Relaxed structures: amorphous Y52Hf27La16Ta5 oxide

A learned potential made each cell by melting and quenching, and DFT then relaxed it at 0 K.

A cell of the glass, with its volume free (Hf10La6O64Ta2Y20), relaxed in r2SCAN+rVV10:
102
Lattice="11.3678 0 0 0 11.3678 0 0 0 11.3678" pbc="T T T"
Hf 10.867 6.528 0.034
O 7.574 11.304 0.003
O 8.819 2.367 0.139
O 6.914 5.635 0.18
O 9.081 7.628 0.203
O 3.885 10.39 0.238
O 0.152 3.23 0.373
O 0.167 8.428 0.6
Y 6.024 9.854 0.856
Hf 7.052 1.733 1.013
La 2.429 8.571 1.033
Y 5.02 5.338 1.2
O 5.545 7.556 1.714
O 5.54 0.54 1.831
O 5.765 3.179 1.806
O 10.997 5.785 1.921
Y 7.758 6.961 1.852
La 10.204 9.936 1.886
Y 9.988 3.073 1.972
O 2.864 3.339 1.977
O 7.654 9.427 2.213
O 3.046 6.623 2.31
Hf 4.265 1.912 2.517
Y 1.571 5.018 2.601
O 10.621 1.133 2.836
O 8.063 2.072 2.802
O 8.401 5.022 3.025
O 1.042 9.798 3.075
O 2.727 0.695 3.177
O 3.828 9.23 3.168
O 9.344 7.827 3.268
O 5.134 5.247 3.463
Hf 4.602 7.284 3.547
O 0.027 3.783 3.717
Y 6.835 3.682 3.797
Y 10.131 5.984 3.994
O 9.582 10.29 3.995
Y 0.883 1.7 4.118
Ta 2.626 10.358 4.115
O 6.5 7.653 4.204
Hf 7.892 9.112 4.185
O 4.912 2.3 4.327
Y 8.979 0.932 4.643
O 1.863 5.338 4.819
O 2.07 8.851 5.335
O 7.127 10.631 5.33
Y 11.066 9.482 5.395
O 1.113 11.26 5.438
O 7.447 2.191 5.549
La 4.038 4.217 5.48
O 4.033 6.746 5.479
O 11.309 7.317 5.519
O 3.826 10.94 5.597
O 10.54 2.071 5.748
O 2.132 2.751 5.887
O 6.383 4.583 5.936
O 9.815 5.075 6.014
Hf 1.968 6.964 6.02
O 8.597 8.279 6.005
Y 5.685 0.902 6.14
Y 0.352 4.009 6.192
La 6.475 6.835 6.492
O 9.52 10.918 6.552
Y 8.25 3.813 6.844
Y 2.515 9.997 7.211
Hf 7.912 9.849 7.29
O 4.692 2.556 7.388
O 0.944 5.855 7.433
Y 11.112 0.741 7.463
Y 10.123 6.871 7.491
O 6.076 8.878 7.552
O 0.304 9.601 7.604
O 2.854 7.712 7.788
O 8.159 5.866 7.92
O 7.011 0.177 8.047
Y 2.584 2.416 8.034
O 0.269 2.862 8.236
O 1.874 0.372 8.408
O 8.887 8.637 8.646
O 8.283 2.851 8.745
O 5.549 6.394 8.74
O 2.705 4.459 8.907
O 3.892 10.158 8.931
Hf 4.828 8.239 9.142
Hf 2 6.383 9.244
O 9.86 0.512 9.346
La 5.56 3.945 9.294
O 0.151 7.319 9.454
Hf 7.88 1.036 9.623
La 10.78 9.562 9.749
Y 7.747 6.836 9.925
Y 10.193 3.234 9.973
O 9.786 5.357 10.166
Ta 2.908 11.226 10.21
O 3.126 1.732 10.297
O 3.279 7.594 10.363
O 6.242 8.563 10.443
O 6.32 2.101 10.491
O 1.321 10.565 10.875
O 4.25 4.319 10.968
Y 2.23 3.587 11.106
O 1.451 5.719 11.166

A cell of the glass, with its volume free (Hf10La6O64Ta2Y20), relaxed in r2SCAN+rVV10:
102
Lattice="11.2566 0 0 0 11.2566 0 0 0 11.2566" pbc="T T T"
O 2.976 6.331 0.115
O 8.036 3.673 0.2
O 5.99 5.584 0.206
O 8.757 6.396 0.295
O 3.338 0.401 0.41
O 0.084 4.573 0.39
O 8.786 10.597 0.359
O 3.565 8.742 0.826
Hf 4.696 7.018 1.015
O 0.719 8.445 1.239
Y 7.761 8.831 1.22
La 7.577 1.405 1.254
Y 0.481 2.572 1.293
O 6.23 10.605 1.384
Hf 7.698 5.105 1.473
Y 10.755 6.426 1.802
Y 3.826 1.983 1.881
O 5.789 2.827 1.856
O 9.861 1.981 2.14
Y 2.331 10.061 2.072
O 0.99 0.503 2.174
O 6.027 7.842 2.449
La 10.28 10.867 2.497
O 2.046 3.067 2.686
O 9.355 4.691 2.669
O 4.08 6.12 2.703
O 9.167 7.799 2.733
O 6.601 5.203 3.148
O 3.859 0 3.307
Y 5.69 9.887 3.333
O 0.817 6.236 3.447
O 7.953 10.025 3.452
O 7.626 2.191 3.631
Y 2.548 4.981 3.734
Hf 9.589 3.056 3.955
O 2.343 9.039 4.021
Hf 6.108 3.455 4.129
O 4.135 3.228 4.162
Hf 5.396 6.611 4.249
O 10.642 9.377 4.373
O 9.768 1.02 4.618
Ta 8.9 8.487 4.563
Y 2.096 2.012 4.763
O 0.107 3.498 4.82
O 4.902 8.466 4.894
Y 0.854 7.769 4.981
O 7.294 7.457 5.072
O 1.462 0.002 5.174
Hf 3.339 10.423 5.206
Y 7.642 0.679 5.264
O 3.67 5.999 5.329
O 5.767 10.813 5.455
O 6.034 5.04 5.567
O 8.607 3.812 5.658
O 9.833 7.254 5.761
O 6.106 2.399 5.93
O 8.455 9.794 6.026
O 3.599 1.034 6.07
O 2.282 3.647 6.195
La 10.772 10.981 6.294
Y 8.012 5.923 6.587
Y 6.353 8.992 6.643
Y 4.387 3.801 6.708
Hf 0.436 4.169 6.796
O 1.004 6.15 6.799
O 0.894 8.977 6.937
O 3.628 9.432 6.935
O 10.551 2.264 7.105
La 3.554 7.003 7.422
Y 5.259 0.746 7.458
O 7.826 1.186 7.469
Hf 8.579 3.049 7.565
O 6.01 7.073 7.655
O 9.951 4.824 7.82
Y 10.9 7.451 8.125
O 1.325 0.574 8.182
Hf 2.155 9.917 8.33
O 4.503 2.487 8.516
O 7.369 4.445 8.515
O 8.763 7.137 8.543
O 6.436 10.174 8.502
O 3.791 5.108 8.631
O 0.97 3.405 8.73
O 10.122 11.25 8.682
Ta 11.079 1.614 8.943
O 3.734 11.126 8.923
O 3.191 8.459 9.395
Y 8.099 11.238 9.406
O 9.417 2.552 9.464
Y 6.944 6.719 9.577
O 0.728 9.154 9.567
Y 2.799 1.557 9.791
O 0.632 6.486 9.866
Y 9.757 4.748 10.13
Y 2.151 4.78 10.14
La 5.698 3.461 10.281
O 6.53 1.222 10.363
O 0.667 1.582 10.643
La 4.961 10.188 10.649
Hf 1.764 7.952 10.837
O 6.201 8.162 11.012
O 3.344 3.191 11.187

A cell of the glass, with its volume free (Hf10La6O61Ta2Y18), relaxed in r2SCAN+rVV10:
97
Lattice="11.0058 0 0 0 11.0058 0 0 0 11.0058" pbc="T T T"
O 3.784 4.058 0.023
O 5.572 1.171 0.212
O 9.454 8.585 0.179
O 6.376 5.228 0.611
O 3.858 6.911 0.611
Hf 2.41 8.31 0.58
O 0.804 9.821 0.661
O 3.666 9.981 0.967
Y 2.011 0.622 1.075
O 7.493 2.812 1.172
Hf 9.741 10.363 1.17
Y 5.385 3.148 1.267
O 9.36 4.848 1.389
O 7.79 10.913 1.388
O 10.788 1.094 1.637
La 6.08 7.338 1.823
Y 11.001 3.334 1.854
La 10.532 7.152 1.992
O 2.29 2.708 2.242
O 0.814 5.261 2.335
La 2.886 5.272 2.257
Y 5.608 10.882 2.337
O 1.882 7.905 2.505
O 8.268 7.199 2.942
O 4.897 1.943 2.979
O 9.936 9.686 3.081
O 1.846 0.276 3.228
O 6.126 8.966 3.236
O 6.035 4.277 3.497
La 8.327 4.949 3.516
O 4.434 6.512 3.636
O 10.292 2.687 3.888
Y 10.822 0.585 3.983
Hf 3.107 1.753 3.995
O 4.064 10.741 4.048
O 6.696 0.219 4.26
Y 2.505 9.194 4.253
Y 8.061 9.153 4.312
O 10.332 5.55 4.542
O 3.474 4.062 4.595
Y 6.497 2.348 4.755
Ta 5.046 5.242 4.893
O 1.736 2.439 5.548
O 8.261 3.656 5.502
O 6.622 6.31 5.466
O 1.39 10.668 5.643
O 9.307 10.751 5.598
O 4.333 1.626 5.684
O 1.181 7.903 5.652
O 9.433 7.899 5.72
Hf 5.189 10.702 5.745
O 4.086 8.838 5.917
Y 10.446 3.334 6.027
Ta 10.724 6.556 6.034
O 5.717 3.857 6.33
O 1.313 5.387 6.353
O 6.736 9.377 6.439
O 4.067 5.976 6.495
O 6.715 1.118 6.57
Hf 2.676 4.041 6.566
Y 10.821 9.524 6.597
Hf 5.658 7.695 6.713
Y 2.262 0.927 7.321
Y 7.576 4.875 7.276
O 9.845 5.265 7.257
Hf 8.288 0.185 7.391
O 9.489 1.776 7.456
Y 2.545 7.422 7.571
O 4.327 0.093 7.742
O 1.038 3.112 7.907
Y 5.569 2.181 8.044
O 0.255 7.553 8.032
O 3.557 2.956 8.089
O 6.829 6.762 8.113
O 9.127 9.492 8.229
O 0.586 10.879 8.26
O 4.552 7.889 8.392
O 2.481 5.414 8.818
O 6.989 0.511 9.044
O 6.597 3.956 9.122
Y 10.722 1.815 9.314
Y 0.097 5.681 9.346
Y 8.09 7.986 9.511
O 2.436 8.87 9.55
Hf 2.394 3.47 9.733
La 4.948 5.895 9.726
Y 0.15 9.217 9.651
La 4.746 9.944 9.745
O 8.933 5.927 9.81
O 2.062 1.488 10.019
O 8.898 2.764 10.067
O 9.519 0.233 10.331
O 0.572 3.797 10.555
O 6.285 8.335 10.633
Hf 7.676 1.218 10.839
Hf 8.092 4.412 10.865
O 0.805 7.121 10.895

A cell of the glass, with its volume free (Hf10La6O64Ta2Y20), relaxed in r2SCAN+rVV10:
102
Lattice="11.3421 0 0 0 11.3421 0 0 0 11.3421" pbc="T T T"
Hf 9.115 1.429 0.018
O 4.38 5.923 0.138
O 6.606 7.958 0.137
Y 1.741 1.562 0.341
O 10.764 6.34 0.332
Y 7.235 10.003 0.636
O 3.873 2.435 0.695
O 9.775 3.312 0.704
O 2.693 8.433 0.909
O 10.929 0.921 0.982
O 1.156 3.733 1.101
Hf 10.386 10.264 1.227
O 2.638 11.099 1.248
Y 3.312 4.493 1.415
Y 4.572 7.623 1.454
Y 4.666 0.515 1.65
O 8.472 0.342 1.685
La 7.385 3.97 1.724
O 8.983 8.843 1.652
Y 0.878 7.531 1.753
O 5.722 9.908 2.217
O 6.287 1.953 2.488
O 5.403 4.673 2.506
O 2.819 6.416 2.473
Y 10.993 2.7 2.668
O 0.261 9.645 2.665
O 1.612 1.717 2.764
Y 1.858 11.062 3.421
O 10.993 7.061 3.517
O 8.88 2.875 3.629
O 4.015 0.874 3.709
Y 7.798 0.966 3.786
O 3.089 4.079 3.813
O 5.213 7.297 3.844
Y 5.006 3.021 3.986
O 0.374 3.994 4.162
Hf 3.626 5.997 4.279
Y 5.83 9.345 4.275
Y 9.829 8.625 4.359
O 9.246 10.731 4.413
O 11.255 1.224 4.524
O 3.741 9.771 4.819
O 8.455 5.194 4.881
Y 1.817 2.597 4.992
O 6.762 2.702 5.303
O 7.628 8.434 5.272
O 5.077 5.041 5.403
La 11.298 5.757 5.429
Y 6.772 6.391 5.411
O 2.312 6.924 5.368
O 6.252 11.269 5.38
O 0.17 9.794 5.481
Ta 8.55 3.44 5.613
Hf 4.181 0.305 5.689
Ta 10.51 0.075 5.771
O 2.111 0.391 5.77
O 8.946 1.434 5.951
O 3.962 2.291 5.967
O 10.234 3.748 6.492
O 9.917 7.582 6.549
La 2.188 8.977 6.487
Y 7.471 0.401 7.236
O 1.391 3.071 7.245
O 9.285 10.343 7.247
La 5.306 3.659 7.315
O 11.183 0.841 7.536
O 7.811 3.697 7.481
O 6.944 6.883 7.529
Hf 8.28 8.416 7.458
O 3.785 10.705 7.5
O 1.011 5.771 7.565
O 3.889 5.519 8.149
Y 2.256 1.105 8.244
Hf 10.829 2.839 8.176
O 6.761 9.816 8.154
O 5.814 1.187 8.325
Hf 2.246 4.535 8.608
O 1.067 9.07 8.584
O 3.497 2.892 8.912
La 11.313 7.053 9.029
Y 10.668 10.449 9.127
Hf 5.079 10.551 9.127
O 9.255 1.991 9.327
O 10.051 4.555 9.278
O 9.155 8.141 9.297
O 6.059 4.138 9.477
Hf 8.05 3.868 9.592
La 5.4 6.627 9.587
O 4.225 8.866 9.728
O 0.788 2.987 9.769
O 0.987 0.227 9.947
O 3.546 0.37 9.954
Y 5.143 2.174 10.247
O 1.505 5.518 10.206
Y 2.301 9.778 10.647
O 9.166 10.803 10.73
O 7.927 5.327 11.011
O 5.878 11.339 10.953
O 7.377 2.541 11.102
Hf 11.261 4.46 11.073
O 0.032 9.152 11.245
Y 8.756 7.288 11.328

A cell of the glass, with its volume free (Hf10La6O64Ta2Y20), relaxed in r2SCAN+rVV10:
102
Lattice="11.2709 0 0 0 11.2709 0 0 0 11.2709" pbc="T T T"
O 4.969 9.361 0.014
O 2.365 7.736 0.113
O 10.329 8.197 0.348
Y 7.861 1.255 0.464
Y 4.762 0.174 0.696
O 8.574 4.671 0.736
O 6.153 5.507 1.062
O 0.728 5.867 1.095
Ta 0.709 7.796 1.113
O 1.34 9.729 1.217
O 0.778 2.031 1.334
Y 8.342 9.019 1.343
Y 11.031 0.005 1.363
O 3.334 1.811 1.402
Y 4.697 3.657 1.418
La 10.646 3.904 1.435
O 3.398 5.449 1.443
La 4.683 7.432 1.424
O 6.873 10.87 1.652
O 6.588 2.478 1.963
O 9.258 1.379 2.313
Hf 7.664 5.421 2.443
O 8.76 7.038 2.495
O 4.244 10.447 2.648
O 9.785 9.79 2.789
O 6.452 8.381 2.908
O 0.742 7.76 2.997
Y 2.093 2.043 3.369
O 0.657 3.895 3.375
O 8.703 3.984 3.398
La 2.162 5.7 3.401
Hf 6.034 10.213 3.375
O 3.713 3.652 3.5
O 0.749 0.198 3.586
Hf 7.794 2.196 3.614
O 5.907 5.522 3.643
O 3.642 7.647 3.594
La 2.352 9.638 3.914
Y 10.026 7.863 4.216
Y 10.005 0.102 4.344
O 7.186 0.201 4.547
O 6.205 2.758 4.779
O 3.235 0.7 4.862
Y 5.544 7.406 4.942
Hf 4.956 4.265 4.988
O 9.195 1.927 5.092
O 9.767 5.92 5.093
La 10.519 3.774 5.284
O 5.218 9.823 5.367
O 7.55 8.031 5.642
O 0.761 8.05 5.564
O 9.714 9.652 5.58
Y 5.22 1.058 5.748
O 1.451 2.636 5.693
O 3.05 5.253 5.66
O 6.063 5.526 6.183
Y 7.653 9.946 6.6
Y 1.949 0.75 6.759
O 4.397 3.179 6.808
O 4.109 7.517 6.75
O 2.108 9.753 6.772
La 8.36 6.204 6.88
Hf 11.154 9.344 6.994
O 11.132 0.179 7.098
Hf 2.392 3.784 7.057
Y 1.893 6.917 7.134
O 0.558 4.828 7.2
Hf 4.133 9.544 7.23
O 9.001 3.747 7.409
O 4.095 0.333 7.501
O 6.836 1.418 7.48
O 10.307 7.551 7.501
Y 5.016 5.692 8.051
O 6.031 9.6 8.076
O 9.068 9.854 8.254
O 2.262 2.291 8.429
Ta 7.782 2.738 8.375
O 2.914 5.282 8.406
O 6.781 6.94 8.524
Y 4.553 1.94 9.027
O 6.502 3.975 9.017
Hf 11.03 4.976 9.038
O 3.649 8.836 9.014
O 0.307 9.435 9.074
Y 10.264 0.155 9.238
O 9.266 5.805 9.397
O 0.785 6.539 9.406
Y 9.691 8.101 9.521
O 8.881 1.989 9.698
Hf 5.717 8.413 9.679
O 4.851 6.578 10.186
O 3.312 0.515 10.323
Y 2.147 9.823 10.292
O 0.683 3.8 10.396
O 0.714 0.487 10.517
Y 7.292 5.71 10.481
O 6.02 1.385 10.56
O 3.601 3.449 10.613
Y 2.544 5.568 10.641
O 7.501 7.997 10.791
Hf 2.015 2.058 10.959
O 9.287 10.834 11.234

A cell of the glass, with its volume free (Hf11La6O62TaY19), relaxed in r2SCAN+rVV10:
99
Lattice="11.1656 0 0 0 11.1656 0 0 0 11.1656" pbc="T T T"
O 0.865 9.187 0.004
O 5.148 9.223 0.072
O 9.728 5.019 0.246
Ta 8.927 6.702 0.313
O 8.689 0.532 0.407
O 1.858 0.878 0.559
Hf 3.673 1.924 0.725
O 5.531 1.21 0.81
Y 8.874 2.825 0.771
Y 2.66 5.256 0.776
La 6.011 5.054 1.321
O 9.493 8.058 1.615
O 4.33 3.616 1.708
O 6.915 10.139 1.803
O 1.071 6.244 1.876
O 2.978 9.584 1.913
O 8.041 6.043 2.019
O 1.822 3.493 2.137
Y 9.037 10.249 2.12
O 11.048 11.059 2.238
Hf 1.074 1.548 2.337
O 3.954 6.595 2.284
La 0.973 8.536 2.313
O 10.461 2.692 2.447
La 5.056 8.824 2.383
O 3.361 1.297 2.748
O 7.419 3.106 2.705
Y 6.253 1.066 2.817
Y 0.254 4.718 3.209
Hf 8.655 7.166 3.565
O 8.168 0.366 3.716
Y 3.522 3.311 3.813
O 6.798 7.931 4.074
O 9.089 9.105 4.118
O 5.449 10.507 4.088
O 5.102 5.049 4.246
Hf 3.391 6.468 4.2
O 10.431 6.527 4.181
O 1.213 1.582 4.316
Y 9.745 1.777 4.374
O 1.898 7.751 4.389
O 5.484 2.285 4.512
Hf 6.812 3.85 4.506
O 2.14 4.909 4.636
Y 3.32 0.225 4.813
O 7.982 5.567 4.821
Hf 7.31 9.893 4.806
O 10.593 3.775 5.194
O 4.357 7.621 5.503
O 8.223 2.78 5.588
O 3.273 2.19 5.927
O 1.847 10.218 5.902
Y 0.514 6.995 5.98
Y 6.259 6.653 6.074
O 7.378 0.145 6.304
O 10.518 0.984 6.29
Y 1.095 2.682 6.274
O 6.383 4.199 6.547
Hf 9.073 4.657 6.465
O 7.127 8.788 6.597
Y 5.385 2.058 6.733
O 4.598 11.029 6.68
Y 3.24 8.884 7.066
O 10.789 8.608 7.196
O 10.683 5.521 7.268
Hf 0.406 10.6 7.289
O 8.061 6.232 7.492
O 2.126 7.029 7.505
Y 8.73 1.316 7.647
Hf 6.211 10.283 7.75
O 1.826 3.829 8.025
O 1.261 1.215 8.128
O 8.898 3.512 8.126
O 5.243 6.546 8.122
Y 8.802 8.218 8.164
O 4.535 3.279 8.364
O 9.845 10.753 8.548
O 4.69 9.257 8.594
O 6.706 0.86 8.691
Y 3.228 5.468 8.674
O 1.702 9.795 8.663
Hf 2.893 2.22 8.918
La 6.637 4.599 8.944
O 7.171 9.242 9.304
La 10.98 4.33 9.386
Y 0.967 7.805 9.456
O 9.894 7.385 9.945
Hf 5.245 7.707 9.868
O 3.793 0.803 10.026
O 3.21 7.765 10.049
O 1.508 5.736 10.093
O 10.456 2.385 10.464
La 10.956 0.179 10.571
O 2.789 3.296 10.576
O 4.685 5.682 10.577
O 7.196 6.758 10.68
Y 3.01 9.93 10.775
Y 6.68 10.922 10.847
O 7.163 3.751 10.982
